Relaxed structures from a DFT study of gaseous MoCpMe2; name: (cyclopentadienyl)dimethylmolybdenum

They can include metastable forms and fragments. An ion may have rearranged or come apart. Learned potentials proposed many of the starting structures.

The neutral form of MoCpMe2 (7 C, 11 H and 1 Mo atoms, quartet), relaxed in ωB97X-D3(BJ):
19
pbc="F F F"
Mo 0.014 -0.342 0.055
C 1.129 1.741 -0.311
C 0.238 1.549 -1.385
C -1.094 1.518 -0.851
C -1.025 1.759 0.547
C 0.351 1.828 0.893
H 2.216 1.784 -0.372
H 0.509 1.418 -2.433
H -2.008 1.391 -1.434
H -1.867 1.807 1.236
H 0.751 1.982 1.896
C -1.111 -1.762 1.213
H -1.543 -2.539 0.553
H -1.936 -1.332 1.809
H -0.44 -2.3 1.911
C 1.284 -1.889 -0.732
H 1.794 -2.42 0.094
H 0.678 -2.654 -1.254
H 2.061 -1.539 -1.435

The cation of MoCpMe2 (7 C, 11 H and 1 Mo atoms, charge +1, triplet), relaxed in ωB97X-D3(BJ):
19
pbc="F F F"
Mo -0.05 -0.488 0.107
C -0.294 1.597 0.998
C 1.022 1.514 0.428
C 0.895 1.389 -0.98
C -0.489 1.289 -1.276
C -1.228 1.457 -0.055
H -0.525 1.718 2.057
H 1.959 1.574 0.984
H 1.713 1.315 -1.695
H -0.924 1.145 -2.266
H -2.315 1.451 0.039
C -1.299 -1.565 1.365
H -1.809 -2.307 0.714
H -2.061 -1.057 1.973
H -0.622 -2.123 2.049
C 1.354 -1.51 -1.003
H 2.417 -1.369 -0.751
H 1.02 -2.498 -0.59
H 1.235 -1.534 -2.098

The anion of MoCpMe2 (7 C, 11 H and 1 Mo atoms, charge -1, triplet), relaxed in ωB97X-D3(BJ):
19
pbc="F F F"
Mo -0.003 -0.305 0.054
C 1.131 1.782 -0.3
C 0.243 1.601 -1.385
C -1.094 1.529 -0.874
C -1.015 1.73 0.543
C 0.366 1.827 0.912
H 2.22 1.817 -0.364
H 0.529 1.475 -2.431
H -2.003 1.462 -1.471
H -1.861 1.74 1.233
H 0.761 2.027 1.908
C -1.138 -1.781 1.227
H -1.559 -2.546 0.541
H -1.973 -1.396 1.847
H -0.442 -2.318 1.906
C 1.294 -1.916 -0.742
H 1.784 -2.444 0.104
H 0.666 -2.671 -1.26
H 2.093 -1.613 -1.448
